Relaxed structures from a DFT study of interstitial Mg at the 30° Shockley partial in Si (Fd-3m)

They can include metastable forms and reference structures, such as a clean host or a free molecule. Learned potentials proposed many of the starting structures, and made any amorphous part.

The defect in the dipole's cell (MgSi576, charge +2), relaxed in r2SCAN:
577
Lattice="20.5541 -18.8822 0.9265 19.5229 18.8822 -0.7957 0 0 15.3992" pbc="T T T"
Si 11.993 9.025 -0.319
Si 27.566 9.826 -0.265
Si 16.499 5.887 -0.151
Si 25.377 6.676 -0.174
Si 25.361 9.024 -0.184
Si 14.232 9.805 -0.204
Si 14.261 12.172 -0.183
Si 16.549 3.532 -0.085
Si 23.22 3.533 -0.07
Si 23.168 5.885 -0.124
Si 18.724 6.667 -0.123
Si 18.706 9.023 -0.139
Si 20.929 9.806 -0.134
Si 20.94 12.162 -0.106
Si 16.502 12.947 -0.117
Si 23.159 12.948 -0.132
Si 23.193 15.303 -0.067
Si 21.015 2.74 -0.045
Si 16.563 15.306 -0.042
Si 18.803 16.103 -0.019
Si 12.379 -0.41 0.14
Si 18.914 -0.398 0.083
Si 14.551 0.389 0.068
Si 21.119 0.387 0.063
Si 12.422 -2.777 0.266
Si 25.757 -2.762 0.257
Si 28.086 -6.668 0.405
Si 10.289 -6.033 0.435
Si 10.284 -3.724 0.436
Si 30.323 -5.854 0.505
Si 30.329 -3.461 0.453
Si 8.049 -6.724 0.555
Si 5.877 -2.775 0.67
Si 32.602 -2.746 0.824
Si 5.95 -0.394 0.848
Si 3.785 0.408 0.939
Si 39.552 -0.412 1.064
Si 37.362 0.402 1.119
Si 4.064 2.762 1.162
Si 6.333 3.527 1.243
Si 32.827 -0.408 1.285
Si 6.377 5.891 1.319
Si 33.134 3.627 1.429
Si 33.142 5.966 1.48
Si 8.626 6.643 1.518
Si 28.697 6.722 1.614
Si 28.692 9.063 1.63
Si 10.876 9.833 1.579
Si 9.184 -0.624 1.716
Si 10.949 2.693 1.68
Si 30.924 2.901 1.686
Si 13.135 5.878 1.68
Si 26.501 5.902 1.736
Si 15.357 9.028 1.736
Si 13.173 3.515 1.762
Si 26.538 3.55 1.795
Si 19.84 5.881 1.811
Si 15.366 6.666 1.758
Si 22.056 6.665 1.802
Si 22.037 9.017 1.787
Si 17.589 9.807 1.783
Si 24.252 9.8 1.751
Si 24.254 12.149 1.775
Si 17.609 12.166 1.812
Si 19.837 12.95 1.828
Si 24.479 0.393 1.948
Si 17.678 2.744 1.863
Si 24.343 2.745 1.852
Si 19.895 3.527 1.869
Si 19.888 15.307 1.9
Si 22.112 16.105 1.882
Si 15.596 -0.399 2.042
Si 22.272 -0.405 1.978
Si 28.835 -0.384 1.963
Si 11.245 0.367 2.037
Si 17.802 0.392 2.005
Si 17.971 -16.113 2.095
Si 20.197 -15.317 2.077
Si 20.244 -12.96 2.15
Si 20.177 -3.536 2.114
Si 15.726 -2.752 2.129
Si 22.395 -2.756 2.121
Si 22.474 -12.178 2.167
Si 15.833 -12.149 2.204
Si 15.826 -9.8 2.229
Si 22.489 -9.819 2.197
Si 18.043 -9.022 2.192
Si 24.722 -9.043 2.244
Si 18.017 -6.67 2.18
Si 24.709 -6.68 2.224
Si 13.573 -5.902 2.242
Si 20.235 -5.89 2.17
Si 13.527 -3.549 2.192
Si 26.901 -3.531 2.225
Si 11.391 -9.058 2.349
Si 26.942 -5.896 2.303
Si 9.169 -2.884 2.327
Si 29.131 -2.717 2.308
Si 29.201 -9.857 2.403
Si 11.377 -6.72 2.371
Si 30.905 0.615 2.362
Si 31.452 -6.667 2.465
Si 6.942 -5.957 2.499
Si 6.96 -3.618 2.546
Si 33.7 -5.915 2.659
Si 33.751 -3.551 2.74
Si 7.254 0.363 2.697
Si 36.014 -2.778 2.814
Si 2.715 -0.409 2.857
Si 0.524 0.399 2.909
Si 36.283 -0.421 3.029
Si 34.127 0.414 3.141
Si 7.476 2.704 3.151
Si 34.205 2.787 3.313
Si 32.033 6.726 3.425
Si 9.747 3.43 3.537
Si 9.752 5.821 3.477
Si 29.793 6.034 3.545
Si 11.993 9.026 3.533
Si 29.766 3.723 3.567
Si 11.987 6.645 3.578
Si 14.231 9.81 3.649
Si 27.581 9.811 3.584
Si 14.317 2.736 3.728
Si 27.635 2.771 3.723
Si 16.493 5.883 3.7
Si 23.18 5.883 3.723
Si 18.719 6.665 3.728
Si 25.389 6.677 3.672
Si 18.706 9.022 3.71
Si 25.368 9.026 3.664
Si 20.929 9.806 3.715
Si 14.255 12.179 3.674
Si 20.945 12.163 3.742
Si 23.167 12.95 3.716
Si 16.496 12.951 3.739
Si 21.024 2.741 3.802
Si 16.542 3.525 3.768
Si 23.231 3.53 3.778
Si 16.55 15.31 3.816
Si 23.214 15.307 3.779
Si 18.788 16.104 3.837
Si 18.957 -0.396 3.92
Si 25.523 -0.406 3.918
Si 14.439 0.386 3.95
Si 21.162 0.389 3.901
Si 27.691 0.409 3.854
Si 21.278 -16.116 3.995
Si 16.894 -15.305 4.043
Si 23.52 -15.323 4.02
Si 19.057 -2.749 4.028
Si 12.226 -0.428 4.047
Si 23.577 -12.964 4.095
Si 16.924 -12.949 4.111
Si 19.144 -12.168 4.084
Si 19.148 -9.812 4.114
Si 21.373 -9.033 4.118
Si 21.35 -6.677 4.104
Si 16.905 -5.889 4.105
Si 23.577 -5.901 4.133
Si 16.849 -3.537 4.053
Si 23.522 -3.546 4.068
Si 12.416 -2.773 4.123
Si 25.743 -2.752 4.111
Si 25.82 -12.191 4.161
Si 12.512 -9.825 4.244
Si 25.844 -9.823 4.183
Si 14.718 -9.023 4.164
Si 14.695 -6.674 4.155
Si 28.085 -9.046 4.3
Si 28.092 -6.666 4.254
Si 10.245 -5.912 4.292
Si 10.225 -3.552 4.299
Si 30.346 -3.461 4.296
Si 8.047 -6.724 4.406
Si 30.33 -5.85 4.351
Si 5.917 -2.794 4.513
Si 6.129 -0.432 4.635
Si 32.63 -2.747 4.659
Si 3.921 0.39 4.743
Si 30.939 0.61 4.823
Si 32.994 -0.418 5.026
Si 39.487 -0.41 4.95
Si 37.294 0.401 5.017
Si 4.083 2.753 5.001
Si 6.346 3.517 5.076
Si 6.385 5.885 5.16
Si 33.138 3.63 5.258
Si 33.146 5.965 5.326
Si 30.94 2.88 5.386
Si 8.631 6.641 5.363
Si 10.874 9.836 5.43
Si 10.921 2.679 5.545
Si 13.126 5.867 5.534
Si 28.693 6.727 5.507
Si 28.691 9.064 5.504
Si 13.157 3.5 5.616
Si 26.53 3.555 5.647
Si 26.497 5.906 5.596
Si 15.36 6.659 5.609
Si 22.059 6.664 5.647
Si 15.356 9.022 5.584
Si 22.037 9.016 5.635
Si 17.589 9.803 5.632
Si 24.252 9.797 5.599
Si 24.25 12.145 5.629
Si 28.971 -0.374 5.712
Si 17.684 2.745 5.709
Si 24.337 2.744 5.713
Si 19.899 3.528 5.716
Si 19.843 5.881 5.658
Si 17.612 12.162 5.658
Si 19.841 12.95 5.674
Si 19.894 15.307 5.742
Si 22.121 16.105 5.722
Si 15.633 -0.399 5.847
Si 17.831 0.393 5.826
Si 24.44 0.392 5.837
Si 20.186 -15.317 5.933
Si 22.246 -0.405 5.857
Si 17.957 -16.113 5.954
Si 20.239 -12.959 6.003
Si 22.469 -12.174 6.02
Si 15.834 -12.146 6.05
Si 22.488 -9.815 6.047
Si 18.043 -9.021 6.043
Si 18.015 -6.669 6.033
Si 20.233 -5.891 6.023
Si 13.534 -3.553 6.041
Si 20.174 -3.537 5.966
Si 15.732 -2.752 5.97
Si 22.39 -2.757 5.973
Si 11.088 0.348 5.987
Si 15.827 -9.798 6.079
Si 24.722 -9.038 6.096
Si 24.714 -6.675 6.073
Si 13.578 -5.905 6.085
Si 26.948 -5.887 6.148
Si 26.913 -3.52 6.068
Si 29.15 -2.705 6.142
Si 11.39 -9.062 6.173
Si 11.381 -6.726 6.171
Si 29.202 -9.858 6.251
Si 31.447 -6.663 6.318
Si 9.143 -2.874 6.305
Si 6.936 -5.961 6.354
Si 6.943 -3.623 6.424
Si 33.692 -5.906 6.519
Si 33.736 -3.538 6.602
Si 35.997 -2.769 6.675
Si 2.772 -0.407 6.653
Si 0.578 0.398 6.718
Si 7.087 0.392 6.65
Si 36.163 -0.406 6.93
Si 9.139 -0.622 6.96
Si 33.964 0.428 7.034
Si 7.447 2.721 7.021
Si 34.167 2.789 7.163
Si 9.745 5.827 7.331
Si 32.033 6.729 7.271
Si 9.731 3.439 7.393
Si 29.836 3.565 7.38
Si 29.833 5.923 7.387
Si 11.983 6.646 7.429
Si 11.993 9.026 7.381
Si 27.567 9.825 7.434
Si 16.499 5.888 7.548
Si 25.378 6.675 7.524
Si 25.362 9.023 7.515
Si 14.232 9.806 7.497
Si 14.26 12.173 7.518
Si 27.828 0.424 7.641
Si 14.331 2.736 7.574
Si 27.654 2.769 7.559
Si 16.55 3.532 7.615
Si 23.221 3.532 7.629
Si 23.17 5.884 7.575
Si 18.724 6.667 7.577
Si 18.707 9.023 7.561
Si 20.93 9.805 7.565
Si 20.94 12.161 7.593
Si 16.501 12.949 7.583
Si 23.159 12.947 7.567
Si 23.192 15.303 7.633
Si 25.624 -0.404 7.736
Si 21.015 2.74 7.655
Si 16.561 15.308 7.656
Si 18.802 16.104 7.681
Si 21.289 -16.117 7.837
Si 12.379 -0.41 7.84
Si 18.916 -0.398 7.783
Si 14.552 0.39 7.768
Si 21.122 0.387 7.764
Si 16.869 -15.31 7.897
Si 23.53 -15.326 7.86
Si 23.582 -12.966 7.938
Si 19.137 -12.17 7.936
Si 16.841 -3.535 7.905
Si 23.528 -3.541 7.915
Si 19.05 -2.75 7.88
Si 16.915 -12.953 7.962
Si 25.825 -12.197 8.005
Si 19.148 -9.813 7.964
Si 25.845 -9.828 8.03
Si 14.712 -9.026 8.014
Si 21.373 -9.033 7.969
Si 14.685 -6.677 8.008
Si 21.355 -6.676 7.953
Si 16.896 -5.888 7.957
Si 23.581 -5.898 7.981
Si 12.423 -2.777 7.965
Si 25.754 -2.752 7.954
Si 12.498 -9.808 8.094
Si 28.084 -9.047 8.148
Si 28.087 -6.667 8.103
Si 10.289 -6.033 8.134
Si 10.284 -3.725 8.135
Si 30.329 -3.454 8.146
Si 30.322 -5.845 8.204
Si 8.05 -6.725 8.254
Si 5.876 -2.776 8.37
Si 32.599 -2.728 8.524
Si 5.947 -0.395 8.547
Si 3.781 0.407 8.639
Si 39.55 -0.411 8.765
Si 37.361 0.4 8.817
Si 4.063 2.761 8.861
Si 6.332 3.527 8.942
Si 32.832 -0.387 8.962
Si 6.377 5.891 9.018
Si 33.123 3.622 9.126
Si 33.141 5.96 9.175
Si 8.626 6.643 9.218
Si 30.914 2.893 9.342
Si 28.697 6.724 9.308
Si 28.691 9.063 9.332
Si 10.875 9.834 9.278
Si 9.184 -0.625 9.415
Si 10.949 2.693 9.379
Si 13.135 5.878 9.38
Si 26.503 5.905 9.438
Si 15.357 9.028 9.435
Si 24.253 9.8 9.45
Si 13.173 3.515 9.461
Si 26.535 3.553 9.483
Si 19.841 5.881 9.511
Si 15.366 6.666 9.458
Si 22.058 6.665 9.501
Si 22.037 9.017 9.487
Si 17.589 9.807 9.482
Si 24.254 12.148 9.474
Si 17.608 12.166 9.51
Si 19.837 12.951 9.528
Si 28.822 -0.393 9.641
Si 24.48 0.393 9.644
Si 17.679 2.744 9.563
Si 24.343 2.745 9.554
Si 19.896 3.527 9.569
Si 19.888 15.307 9.598
Si 22.112 16.104 9.582
Si 15.597 -0.399 9.742
Si 22.274 -0.404 9.682
Si 11.245 0.367 9.736
Si 17.803 0.392 9.705
Si 17.968 -16.114 9.792
Si 20.193 -15.318 9.776
Si 20.243 -12.961 9.848
Si 20.177 -3.536 9.814
Si 15.726 -2.752 9.828
Si 22.396 -2.756 9.819
Si 22.473 -12.179 9.866
Si 15.829 -12.149 9.902
Si 15.826 -9.801 9.928
Si 22.488 -9.82 9.896
Si 18.043 -9.022 9.891
Si 24.721 -9.044 9.944
Si 18.017 -6.67 9.879
Si 24.707 -6.683 9.922
Si 13.573 -5.902 9.942
Si 20.235 -5.89 9.87
Si 13.528 -3.549 9.892
Si 26.897 -3.536 9.919
Si 30.884 0.617 9.867
Si 11.39 -9.058 10.047
Si 26.939 -5.899 10
Si 9.169 -2.884 10.027
Si 29.122 -2.718 10.001
Si 29.201 -9.857 10.101
Si 11.377 -6.721 10.07
Si 31.451 -6.665 10.161
Si 6.943 -5.958 10.199
Si 6.961 -3.619 10.245
Si 33.699 -5.912 10.36
Si 33.747 -3.546 10.431
Si 7.252 0.363 10.395
Si 36.013 -2.777 10.513
Si 2.713 -0.409 10.559
Si 0.522 0.399 10.61
Si 36.287 -0.422 10.733
Si 34.126 0.395 10.816
Si 7.476 2.703 10.85
Si 34.208 2.773 10.996
Si 32.035 6.727 11.118
Si 9.747 3.43 11.236
Si 29.768 3.73 11.221
Si 9.752 5.821 11.176
Si 29.795 6.039 11.243
Si 11.993 9.026 11.231
Si 11.987 6.645 11.277
Si 14.231 9.809 11.348
Si 27.582 9.811 11.285
Si 14.316 2.736 11.428
Si 27.639 2.785 11.414
Si 16.493 5.883 11.399
Si 23.18 5.884 11.424
Si 18.719 6.665 11.427
Si 25.389 6.678 11.371
Si 18.706 9.022 11.41
Si 25.368 9.027 11.365
Si 20.929 9.806 11.414
Si 14.255 12.178 11.371
Si 20.946 12.163 11.441
Si 16.496 12.95 11.438
Si 23.167 12.949 11.415
Si 27.69 0.425 11.523
Si 21.024 2.741 11.503
Si 16.542 3.525 11.467
Si 23.231 3.531 11.477
Si 16.55 15.309 11.512
Si 23.215 15.307 11.478
Si 18.789 16.103 11.537
Si 18.956 -0.396 11.621
Si 25.526 -0.406 11.62
Si 14.439 0.386 11.649
Si 21.161 0.389 11.602
Si 21.277 -16.116 11.693
Si 16.892 -15.306 11.74
Si 23.519 -15.323 11.72
Si 19.057 -2.749 11.728
Si 12.225 -0.428 11.746
Si 16.924 -12.951 11.807
Si 23.577 -12.964 11.794
Si 19.144 -12.168 11.783
Si 19.148 -9.812 11.813
Si 21.373 -9.033 11.818
Si 21.35 -6.677 11.803
Si 16.905 -5.889 11.805
Si 23.577 -5.902 11.832
Si 16.849 -3.537 11.752
Si 23.522 -3.546 11.767
Si 12.415 -2.773 11.822
Si 25.744 -2.754 11.806
Si 25.819 -12.191 11.86
Si 12.513 -9.824 11.943
Si 25.843 -9.824 11.882
Si 14.718 -9.022 11.862
Si 14.695 -6.674 11.855
Si 28.084 -9.048 11.999
Si 28.09 -6.668 11.951
Si 10.245 -5.912 11.991
Si 30.329 -5.853 12.049
Si 10.225 -3.551 11.999
Si 30.342 -3.464 11.985
Si 8.047 -6.724 12.107
Si 5.918 -2.794 12.212
Si 6.13 -0.432 12.335
Si 30.929 0.614 12.329
Si 32.623 -2.748 12.354
Si 3.922 0.389 12.443
Si 32.981 -0.413 12.709
Si 39.489 -0.411 12.657
Si 37.295 0.401 12.715
Si 4.083 2.753 12.701
Si 6.346 3.517 12.776
Si 33.157 3.629 12.946
Si 6.385 5.885 12.859
Si 30.948 2.896 13.041
Si 33.15 5.967 13.018
Si 8.631 6.641 13.063
Si 10.875 9.835 13.129
Si 10.921 2.679 13.244
Si 13.126 5.867 13.233
Si 28.694 6.726 13.203
Si 28.692 9.065 13.207
Si 13.157 3.5 13.316
Si 26.531 3.557 13.339
Si 26.496 5.908 13.297
Si 15.36 6.658 13.308
Si 22.058 6.665 13.347
Si 15.356 9.021 13.283
Si 22.036 9.017 13.335
Si 17.589 9.802 13.331
Si 24.251 9.798 13.299
Si 24.25 12.146 13.328
Si 28.968 -0.398 13.379
Si 17.682 2.745 13.409
Si 24.338 2.746 13.414
Si 19.898 3.528 13.415
Si 19.843 5.882 13.358
Si 17.613 12.161 13.357
Si 19.842 12.949 13.374
Si 19.895 15.306 13.441
Si 22.123 16.105 13.422
Si 15.631 -0.399 13.546
Si 17.828 0.393 13.525
Si 24.441 0.393 13.534
Si 17.959 -16.114 13.65
Si 20.188 -15.317 13.633
Si 22.245 -0.406 13.559
Si 20.239 -12.959 13.702
Si 22.469 -12.175 13.719
Si 15.838 -12.146 13.746
Si 22.488 -9.815 13.747
Si 18.044 -9.022 13.743
Si 18.015 -6.67 13.733
Si 20.233 -5.891 13.722
Si 13.534 -3.552 13.74
Si 20.173 -3.537 13.666
Si 15.731 -2.752 13.669
Si 22.39 -2.757 13.673
Si 11.088 0.348 13.687
Si 15.828 -9.798 13.778
Si 24.722 -9.039 13.795
Si 24.713 -6.676 13.772
Si 13.578 -5.904 13.784
Si 26.949 -5.892 13.847
Si 26.908 -3.526 13.765
Si 29.152 -2.725 13.843
Si 11.391 -9.061 13.871
Si 11.38 -6.724 13.871
Si 29.201 -9.858 13.95
Si 31.447 -6.664 14.015
Si 9.143 -2.873 14.005
Si 6.936 -5.96 14.054
Si 6.943 -3.623 14.124
Si 33.692 -5.909 14.217
Si 33.736 -3.54 14.294
Si 7.088 0.392 14.349
Si 35.997 -2.777 14.374
Si 2.776 -0.408 14.354
Si 0.583 0.398 14.419
Si 36.17 -0.416 14.632
Si 9.14 -0.621 14.66
Si 33.958 0.427 14.724
Si 7.447 2.722 14.72
Si 34.172 2.794 14.861
Si 9.745 5.827 15.031
Si 32.05 6.734 14.968
Mg 30.852 0.852 15.058
Si 9.732 3.439 15.092
Si 29.837 3.579 15.084
Si 29.848 5.948 15.088
Si 11.983 6.646 15.128
Si 27.826 0.42 15.35
Si 14.33 2.736 15.274
Si 27.649 2.772 15.258
Si 25.613 -0.417 15.434
Si 21.291 -16.116 15.537
Si 16.879 -15.311 15.597
Si 23.532 -15.325 15.56
Si 23.583 -12.966 15.638
Si 19.139 -12.171 15.635
Si 16.84 -3.535 15.604
Si 23.526 -3.541 15.615
Si 19.049 -2.751 15.58
Si 16.914 -12.953 15.661
Si 25.826 -12.197 15.705
Si 19.148 -9.814 15.663
Si 25.845 -9.828 15.73
Si 14.714 -9.025 15.714
Si 21.373 -9.033 15.669
Si 14.685 -6.676 15.708
Si 21.354 -6.675 15.653
Si 16.896 -5.888 15.657
Si 23.582 -5.898 15.681
Si 12.499 -9.803 15.793
Si 28.084 -9.049 15.848
